Relaxed crystal structures

Cr2NiB2 (Immm), relaxed in r2SCAN:
{"group": "Immm", "cell": {"a": 2.968, "b": 4.452, "c": 6.874}, "sites": [["Cr", "4i", 0, 0, 0.2989], ["Ni", "2b", 0, 0.5, 0.5], ["B", "4g", 0, 0.3065, 0]]}

Cr2NiB2 (Immm), no spin, relaxed in r2SCAN:
{"group": "Immm", "cell": {"a": 3.029, "b": 4.348, "c": 6.582}, "sites": [["Cr", "4i", 0, 0, 0.3022], ["Ni", "2b", 0, 0.5, 0.5], ["B", "4g", 0, 0.3007, 0]]}

V2NiB2 (Immm), relaxed in r2SCAN:
{"group": "Immm", "cell": {"a": 3.076, "b": 4.422, "c": 6.811}, "sites": [["V", "4i", 0, 0, 0.2962], ["Ni", "2b", 0, 0.5, 0.5], ["B", "4g", 0, 0.3028, 0]]}

Ta2NiC2 (Immm), relaxed in r2SCAN:
{"group": "Immm", "cell": {"a": 3.249, "b": 4.548, "c": 7.05}, "sites": [["Ta", "4i", 0, 0, 0.2928], ["Ni", "2b", 0, 0.5, 0.5], ["C", "4g", 0, 0.3193, 0]]}

Ti2NiB2 (Immm), relaxed in r2SCAN:
{"group": "Immm", "cell": {"a": 3.177, "b": 4.563, "c": 7.164}, "sites": [["Ti", "4i", 0, 0, 0.2905], ["Ni", "2b", 0, 0.5, 0.5], ["B", "4g", 0, 0.305, 0]]}

W2CoB2 (Immm), no spin, relaxed in r2SCAN:
{"group": "Immm", "cell": {"a": 3.168, "b": 4.54, "c": 7.063}, "sites": [["W", "4i", 0, 0, 0.2989], ["Co", "2b", 0, 0.5, 0.5], ["B", "4g", 0, 0.2928, 0]]}
